Relaxed point defects in Cs2BaSiO4 (Cmce)

Each is one defect in a periodic cell, named by the atoms that it adds and removes. Nearby atoms may have rearranged, and its site needn't be the most stable one. Unless it was free, the lattice is the bulk crystal's, which may come from another functional.

One interstitial O atom (Ba4Cs8O17Si4), relaxed in r2SCAN with the lattice free:
33
Lattice="4.0258 -4.89 -0.0728 8.0836 0.0531 -0.1391 7.8271 0.1039 16.8488" pbc="T T T"
Ba 10.069 -4.376 -0.168
O 4.439 -3.763 1.125
O 4.411 -1.049 1.222
O 10.293 -2.394 1.584
Si 3.859 -2.441 1.939
Cs 7.301 -2.377 1.896
O 4.254 -2.494 3.507
Cs 10.096 -0.282 3.984
Cs 9.974 -4.46 4.113
O 7.729 -2.288 4.73
Cs 12.7 -2.438 6.16
Si 8.175 -2.157 6.257
O 9.765 -2.351 6.532
O 7.831 -4.709 6.633
O 7.631 -0.831 7.027
O 7.448 -3.399 7.234
Ba 9.938 -4.353 8.35
Ba 10.018 -0.389 8.378
O 12.414 -3.674 9.574
O 12.397 -0.946 9.719
O 10.171 -2.356 10.111
Si 11.817 -2.356 10.38
Cs 7.166 -2.363 10.509
O 12.147 -2.433 11.965
Cs 9.877 -4.418 12.607
Cs 9.9 -0.285 12.591
O 15.678 -2.267 13.108
Cs 12.61 -2.321 14.743
Si 16.053 -2.307 14.683
O 9.616 -2.352 15.045
O 15.492 -3.692 15.402
O 15.471 -0.976 15.478
Ba 9.842 -0.363 16.796
